Relaxed structures: Pm-3m ScAl3(110) on P-62m Pt2Ge(10-10)

5 cells of ScAl3(110) on 5 of Pt2Ge(10-10), with [1-1-2] along [1-21-6]; the film is strained by +3.6% and −2.3% in the plane and +0.1% along its normal. The learned potential PET-MAD placed the film on the substrate, for up to three pairs of terminations. DFT then relaxed up to 6 Å on each side of the interface, with the rest of the substrate held and the rest of the film rigid, and the same atoms of each slab alone.

The interface (60 Al, 30 Ge, 60 Pt and 20 Sc atoms), relaxed in r2SCAN+rVV10:
170
Lattice="-7.0961 6.7115 0 -10.6441 -6.7115 0 0 0 35.84" pbc="T T F"
Pt -10.681 -5.206 7.07
Ge -16.002 -0.318 7.051
Ge -12.454 -0.318 7.051
Ge -8.906 -0.318 7.051
Ge -5.357 -0.318 7.051
Ge -1.809 -0.318 7.051
Pt -14.229 1.505 7.07
Pt -10.681 1.505 7.07
Pt -7.132 1.505 7.07
Pt -3.584 1.505 7.07
Pt -12.454 -2.89 7.408
Pt -8.906 -2.89 7.408
Pt -5.358 -2.89 7.408
Pt -8.906 3.821 7.408
Pt -5.358 3.821 7.408
Pt -14.23 -0.991 8.747
Pt -10.682 -0.991 8.747
Pt -7.134 -0.991 8.747
Pt -3.586 -0.991 8.747
Pt -7.134 5.72 8.747
Ge -10.677 -3.506 9.021
Ge -7.129 -3.506 9.021
Ge -10.677 3.205 9.021
Ge -7.129 3.205 9.021
Ge -3.581 3.205 9.021
Pt -8.908 -5.425 9.2
Pt -12.456 1.286 9.2
Pt -8.908 1.286 9.2
Pt -5.36 1.286 9.2
Pt -1.812 1.286 9.2
Pt -12.453 -2.473 10.65
Pt -8.905 -2.473 10.65
Pt -5.357 -2.473 10.65
Pt -8.905 4.239 10.65
Pt -5.357 4.239 10.65
Ge -15.889 -0.127 11.081
Ge -12.341 -0.127 11.081
Ge -8.793 -0.127 11.081
Ge -5.245 -0.127 11.081
Ge -1.697 -0.127 11.081
Pt -10.664 -4.649 11.288
Pt -14.212 2.062 11.288
Pt -10.664 2.062 11.288
Pt -7.115 2.062 11.288
Pt -3.567 2.062 11.288
Pt -14.271 -1.299 12.638
Pt -10.629 -1.28 12.582
Pt -7.077 -1.235 12.552
Pt -3.553 -1.391 12.704
Pt -7.089 5.356 12.777
Ge -12.352 -3.4 12.884
Ge -8.852 -3.357 12.917
Ge -12.469 3.322 12.92
Ge -8.822 3.475 13.045
Ge -5.194 3.455 13.02
Pt -1.821 0.88 13.234
Pt -5.275 0.964 13.226
Pt -16.05 0.933 13.252
Pt -12.433 0.892 13.274
Pt -8.849 1.001 13.255
Pt -12.54 -1.847 14.742
Pt -10.652 2.607 14.745
Pt -6.972 2.836 14.655
Pt -7.159 -4.367 14.815
Pt -8.865 -1.752 14.791
Ge -7.034 0.015 14.78
Pt -3.37 2.499 14.834
Ge -10.778 -6.449 14.859
Pt -5.452 -1.943 14.933
Ge -3.467 -0.214 14.92
Ge -10.685 -0.013 14.856
Ge -14.666 -0.323 14.967
Pt -8.804 4.774 15.45
Pt -11.346 -4.178 15.679
Pt -5.992 5.229 16.012
Ge -9.005 -3.719 16.249
Pt -5.264 1.063 16.183
Pt -8.82 0.848 16.362
Pt -12.725 0.415 16.456
Ge -12.577 2.876 16.61
Ge -4.49 3.489 16.751
Ge -11.773 -1.98 17.105
Ge -9.679 3.019 17.07
Al -2.43 1.829 17.303
Pt -3.353 -0.482 17.546
Pt -0.508 0.269 17.543
Pt -6.263 -1.066 17.642
Pt -15.454 0.975 17.61
Pt -7.039 2.948 17.553
Pt -9.127 -1.608 17.662
Sc -10.771 0.487 18.426
Sc -10.443 -3.992 18.639
Al -13.611 -0.365 18.648
Al -8.599 4.856 18.589
Al -7.412 -3.314 18.667
Al -7.873 0.667 18.662
Sc -5.696 5.241 18.706
Pt -13.519 -2.915 18.778
Sc -4.481 -2.661 18.82
Sc -5.028 1.427 18.801
Al -0.602 0.31 20.11
Al -15.495 1.081 20.109
Al -7.069 3.021 20.11
Al -9.149 -1.622 20.151
Al -6.309 -0.983 20.198
Al -3.363 -0.365 20.192
Al -12.651 1.756 20.267
Al -9.82 2.413 20.299
Al -11.809 -2.219 20.392
Al -4.437 3.611 20.606
Al -10.18 -4.037 21.577
Sc -13.751 -0.638 21.638
Al -10.88 0.058 21.604
Sc -2.389 2.046 21.629
Al -5.968 5.493 21.623
Sc -7.35 -3.314 21.686
Al -4.508 -2.586 21.677
Sc -8.067 0.698 21.661
Al -5.216 1.258 21.657
Sc -8.765 4.719 21.698
Al -11.965 -2.326 23.115
Al -9.156 -1.647 23.077
Al -6.304 -0.99 23.128
Al -3.439 -0.305 23.131
Al -0.621 0.362 23.116
Al -15.515 1.043 23.1
Al -12.657 1.698 23.088
Al -9.844 2.379 23.121
Al -6.966 3.048 23.083
Al -4.128 3.725 23.196
Sc -10.195 -4.002 24.569
Al -7.353 -3.329 24.561
Sc -4.518 -2.659 24.569
Al -13.74 -0.644 24.561
Sc -10.904 0.025 24.569
Al -8.063 0.698 24.561
Sc -5.227 1.367 24.569
Al -2.386 2.041 24.561
Al -8.772 4.725 24.561
Sc -5.937 5.394 24.569
Al -11.953 -2.328 26.025
Al -9.144 -1.649 26.024
Al -6.276 -0.986 26.025
Al -3.467 -0.307 26.024
Al -0.599 0.356 26.025
Al -15.531 1.035 26.024
Al -12.663 1.699 26.025
Al -9.854 2.378 26.024
Al -6.986 3.041 26.025
Al -4.177 3.72 26.024
Sc -7.359 -3.331 27.42
Sc -13.746 -0.647 27.42
Sc -8.069 0.695 27.42
Sc -2.392 2.038 27.42
Sc -8.779 4.722 27.42
Al -10.195 -4.001 27.631
Al -4.519 -2.659 27.631
Al -10.905 0.026 27.631
Al -5.228 1.368 27.631
Al -5.938 5.395 27.631
Al -11.902 -2.306 28.831
Al -9.204 -1.669 28.828
Al -6.225 -0.964 28.831
Al -3.527 -0.327 28.828
Al -0.548 0.379 28.831
Al -15.59 1.015 28.828
Al -12.611 1.721 28.831
Al -9.914 2.358 28.828
Al -6.934 3.063 28.831
Al -4.237 3.7 28.828

The strained slab of Pm-3m ScAl3(110) alone (60 Al and 20 Sc atoms), relaxed in r2SCAN+rVV10:
80
Lattice="-7.0961 6.7115 0 -10.6441 -6.7115 0 0 0 24" pbc="T T F"
Sc -10.185 -4.014 6.979
Al -7.346 -3.342 6.987
Sc -4.508 -2.672 6.979
Al -13.733 -0.658 6.987
Sc -10.895 0.012 6.979
Al -8.056 0.685 6.987
Sc -5.218 1.355 6.979
Al -2.379 2.027 6.987
Al -8.766 4.711 6.987
Sc -5.928 5.382 6.979
Al -11.964 -2.337 8.373
Al -9.115 -1.665 8.373
Al -6.288 -0.994 8.373
Al -3.439 -0.323 8.373
Al -0.611 0.348 8.373
Al -15.502 1.02 8.373
Al -12.674 1.69 8.373
Al -9.825 2.362 8.374
Al -6.997 3.033 8.374
Al -4.148 3.704 8.373
Al -10.185 -4.014 9.86
Sc -7.346 -3.343 9.916
Al -4.508 -2.672 9.861
Sc -13.733 -0.659 9.916
Al -10.894 0.013 9.861
Sc -8.056 0.684 9.916
Al -5.217 1.355 9.861
Sc -2.379 2.026 9.916
Sc -8.765 4.711 9.916
Al -5.927 5.382 9.861
Al -11.939 -2.338 11.294
Al -9.14 -1.664 11.295
Al -6.262 -0.996 11.294
Al -3.463 -0.322 11.295
Al -0.585 0.346 11.294
Al -15.527 1.021 11.295
Al -12.648 1.689 11.294
Al -9.85 2.363 11.295
Al -6.972 3.031 11.294
Al -4.173 3.705 11.295
Sc -10.185 -4.015 12.775
Al -7.344 -3.342 12.767
Sc -4.508 -2.673 12.775
Al -13.73 -0.658 12.767
Sc -10.895 0.012 12.775
Al -8.053 0.685 12.767
Sc -5.218 1.354 12.775
Al -2.377 2.027 12.767
Al -8.763 4.712 12.767
Sc -5.928 5.381 12.775
Al -11.944 -2.342 14.231
Al -9.135 -1.663 14.23
Al -6.267 -1 14.231
Al -3.458 -0.32 14.23
Al -0.59 0.343 14.231
Al -15.521 1.022 14.23
Al -12.653 1.685 14.231
Al -9.844 2.364 14.23
Al -6.976 3.027 14.231
Al -4.168 3.706 14.23
Sc -7.35 -3.345 15.626
Sc -13.736 -0.66 15.626
Sc -8.06 0.682 15.626
Sc -2.383 2.024 15.626
Sc -8.769 4.709 15.626
Al -10.186 -4.015 15.837
Al -4.509 -2.673 15.837
Al -10.896 0.012 15.837
Al -5.219 1.354 15.837
Al -5.928 5.381 15.837
Al -11.892 -2.32 17.037
Al -9.195 -1.683 17.034
Al -6.215 -0.977 17.037
Al -3.518 -0.34 17.034
Al -0.539 0.365 17.037
Al -15.581 1.002 17.034
Al -12.602 1.707 17.037
Al -9.904 2.344 17.034
Al -6.925 3.05 17.037
Al -4.227 3.686 17.034

The interface (60 Al, 30 Ge, 60 Pt and 20 Sc atoms), relaxed in r2SCAN+rVV10:
170
Lattice="-7.0961 6.7115 0 -10.6441 -6.7115 0 0 0 35.84" pbc="T T F"
Ge -16.002 -0.318 7.044
Ge -12.454 -0.318 7.044
Ge -8.906 -0.318 7.044
Ge -5.357 -0.318 7.044
Ge -1.809 -0.318 7.044
Pt -10.681 -5.206 7.063
Pt -14.229 1.505 7.063
Pt -10.681 1.505 7.063
Pt -7.132 1.505 7.063
Pt -3.584 1.505 7.063
Pt -12.454 -2.89 7.401
Pt -8.906 -2.89 7.401
Pt -5.358 -2.89 7.401
Pt -8.906 3.821 7.401
Pt -5.358 3.821 7.401
Pt -14.23 -0.991 8.74
Pt -10.682 -0.991 8.74
Pt -7.134 -0.991 8.74
Pt -3.586 -0.991 8.74
Pt -7.134 5.72 8.74
Ge -10.677 -3.506 9.014
Ge -7.129 -3.506 9.014
Ge -10.677 3.205 9.014
Ge -7.129 3.205 9.014
Ge -3.581 3.205 9.014
Pt -8.908 -5.425 9.193
Pt -12.456 1.286 9.193
Pt -8.908 1.286 9.193
Pt -5.36 1.286 9.193
Pt -1.812 1.286 9.193
Pt -12.453 -2.473 10.643
Pt -8.905 -2.473 10.643
Pt -5.357 -2.473 10.643
Pt -8.905 4.239 10.643
Pt -5.357 4.239 10.643
Ge -15.889 -0.127 11.073
Ge -12.341 -0.127 11.073
Ge -8.793 -0.127 11.073
Ge -5.245 -0.127 11.073
Ge -1.697 -0.127 11.073
Pt -10.664 -4.649 11.281
Pt -14.212 2.062 11.281
Pt -10.664 2.062 11.281
Pt -7.115 2.062 11.281
Pt -3.567 2.062 11.281
Pt -14.203 -1.174 12.541
Pt -3.52 -1.22 12.544
Pt -7.092 5.391 12.536
Pt -10.632 -1.35 12.624
Pt -7.087 -1.275 12.554
Ge -12.442 -3.486 12.858
Ge -8.993 -3.374 12.924
Ge -8.734 3.277 12.893
Ge -5.359 3.33 12.895
Ge -12.258 3.365 12.902
Pt -16.151 0.88 13.339
Pt -12.383 0.947 13.262
Pt -8.901 0.872 13.254
Pt -5.4 0.939 13.29
Pt -1.589 0.859 13.395
Pt -7.142 -4.217 14.59
Pt -12.4 -1.907 14.721
Pt -5.287 -1.835 14.838
Ge -3.496 -0.042 14.794
Pt -3.58 2.523 14.799
Pt -8.74 4.886 14.769
Pt -5.464 4.919 14.761
Ge -7.253 -0.153 14.85
Ge -14.228 -0.095 14.909
Ge -10.71 -0.049 14.898
Pt -10.489 2.438 14.936
Pt -10.614 -4.233 15.105
Pt -8.976 -1.848 15.099
Pt -7.474 2.427 15.142
Ge -17.717 -0.005 15.387
Pt -5.517 0.798 16.335
Ge -12.466 2.863 16.297
Ge -8.566 -4.002 16.524
Ge -12.506 -3.806 16.602
Ge -5.675 3.219 16.607
Pt -14.205 -2.071 16.827
Ge -9.633 4.587 16.979
Pt -2.93 0.71 17.221
Al -9.774 -0.631 17.399
Pt -9.128 2.041 17.371
Pt -14.451 0.632 17.482
Pt -4.909 -1.635 17.747
Pt -7.67 -2.001 17.781
Pt -11.67 0.969 17.892
Pt -7.667 6.057 17.883
Pt -10.466 -3.122 18.001
Al -7.269 0.484 18.076
Al -15.998 -1.48 18.33
Al -12.398 -1.352 18.341
Al -9.43 -5.391 18.567
Al -7.699 3.655 18.598
Al -6.521 -4.09 18.75
Al -4.716 0.74 18.794
Al -12.002 -5.202 18.882
Al -10.874 3.157 18.864
Sc -3.437 3.15 19.941
Sc -2.692 -1.038 19.971
Al -5.619 -1.68 20.115
Sc -8.45 -2.378 20.192
Sc -14.589 0.191 20.235
Sc -9.021 1.543 20.185
Al -6.214 2.259 20.248
Al -11.218 -3.055 20.31
Al -11.8 0.877 20.304
Al -6.923 6.276 20.281
Al -9.4 -4.823 21.555
Al -6.542 -4.09 21.552
Al -12.906 -1.443 21.644
Al -7.257 -0.051 21.644
Al -4.418 0.642 21.589
Al -1.642 1.304 21.573
Al -10.81 3.307 21.584
Al -7.992 3.952 21.57
Al -5.154 4.627 21.597
Al -10.07 -0.703 21.716
Sc -5.502 -1.756 23.037
Al -2.672 -1.077 22.999
Al -3.359 2.953 23.006
Sc -11.139 -3.106 23.094
Al -8.322 -2.43 23.079
Al -14.734 0.26 23.078
Sc -11.894 0.955 23.088
Al -9.038 1.63 23.069
Sc -6.201 2.29 23.1
Sc -6.93 6.289 23.081
Al -9.401 -4.769 24.527
Al -6.547 -4.095 24.526
Al -12.933 -1.411 24.526
Al -10.11 -0.742 24.527
Al -7.256 -0.068 24.526
Al -4.433 0.601 24.527
Al -1.579 1.274 24.526
Al -10.82 3.285 24.527
Al -7.966 3.959 24.526
Al -5.143 4.628 24.527
Sc -8.33 -2.417 25.907
Sc -2.653 -1.075 25.907
Sc -14.717 0.267 25.907
Sc -9.04 1.609 25.907
Sc -3.363 2.952 25.907
Al -11.166 -3.085 25.983
Al -5.489 -1.743 25.983
Al -11.876 0.942 25.983
Al -6.199 2.284 25.983
Al -6.909 6.311 25.983
Al -9.384 -4.772 27.459
Al -6.565 -4.087 27.457
Al -12.951 -1.402 27.457
Al -10.094 -0.745 27.459
Al -7.274 -0.06 27.457
Al -4.417 0.597 27.459
Al -1.597 1.283 27.457
Al -10.803 3.281 27.459
Al -7.984 3.967 27.457
Al -5.127 4.624 27.459
Al -8.328 -2.417 28.846
Al -2.651 -1.075 28.846
Al -14.714 0.267 28.846
Al -9.037 1.609 28.846
Al -3.36 2.952 28.846
Sc -11.171 -3.087 28.878
Sc -5.494 -1.745 28.878
Sc -11.881 0.939 28.878
Sc -6.204 2.282 28.878
Sc -6.913 6.309 28.878

The strained slab of Pm-3m ScAl3(110) alone (60 Al and 20 Sc atoms), relaxed in r2SCAN+rVV10:
80
Lattice="-7.0961 6.7115 0 -10.6441 -6.7115 0 0 0 24" pbc="T T F"
Al -9.409 -4.761 6.964
Al -12.842 -1.392 6.963
Al -10.118 -0.733 6.964
Al -7.165 -0.05 6.963
Al -4.441 0.609 6.964
Al -1.489 1.292 6.962
Al -13.552 2.634 6.963
Al -10.828 3.293 6.964
Al -7.874 3.976 6.963
Al -5.151 4.636 6.963
Al -11.125 -3.077 8.141
Al -5.448 -1.734 8.141
Al -11.834 0.95 8.142
Al -6.158 2.293 8.141
Al -6.867 6.319 8.142
Sc -8.286 -2.406 8.361
Sc -2.609 -1.064 8.361
Sc -14.673 0.279 8.361
Sc -8.996 1.621 8.361
Sc -3.319 2.964 8.361
Al -9.374 -4.752 9.761
Al -6.488 -4.086 9.762
Al -12.875 -1.401 9.762
Al -10.083 -0.725 9.762
Al -7.198 -0.059 9.762
Al -4.406 0.617 9.761
Al -1.521 1.283 9.762
Al -10.793 3.302 9.762
Al -7.907 3.968 9.762
Al -5.116 4.644 9.762
Sc -11.123 -3.077 11.224
Al -8.285 -2.406 11.201
Sc -5.446 -1.734 11.224
Al -2.608 -1.063 11.201
Al -14.671 0.279 11.202
Sc -11.832 0.95 11.225
Al -8.994 1.621 11.202
Sc -6.156 2.292 11.225
Al -3.317 2.964 11.201
Sc -6.865 6.319 11.225
Al -9.356 -4.756 12.687
Al -6.502 -4.083 12.686
Al -12.888 -1.398 12.686
Al -10.066 -0.729 12.687
Al -7.212 -0.056 12.686
Al -4.389 0.613 12.687
Al -1.535 1.287 12.686
Al -10.775 3.298 12.687
Al -7.921 3.971 12.686
Al -5.098 4.64 12.687
Al -11.121 -3.073 14.143
Sc -8.285 -2.405 14.066
Al -5.444 -1.73 14.143
Sc -2.609 -1.063 14.066
Sc -14.672 0.28 14.066
Al -11.831 0.954 14.143
Sc -8.995 1.622 14.066
Al -6.154 2.297 14.143
Sc -3.318 2.964 14.066
Al -6.864 6.324 14.143
Al -9.339 -4.76 15.618
Al -6.52 -4.074 15.617
Al -12.906 -1.39 15.617
Al -10.049 -0.733 15.618
Al -7.23 -0.047 15.617
Al -4.372 0.609 15.618
Al -1.553 1.295 15.617
Al -10.759 3.294 15.618
Al -7.939 3.98 15.617
Al -5.082 4.636 15.618
Sc -11.126 -3.075 17.037
Al -8.283 -2.405 17.006
Sc -5.449 -1.733 17.037
Al -2.606 -1.063 17.006
Al -14.669 0.28 17.006
Sc -11.836 0.952 17.037
Al -8.992 1.622 17.006
Sc -6.159 2.294 17.037
Al -3.316 2.964 17.006
Sc -6.869 6.321 17.037
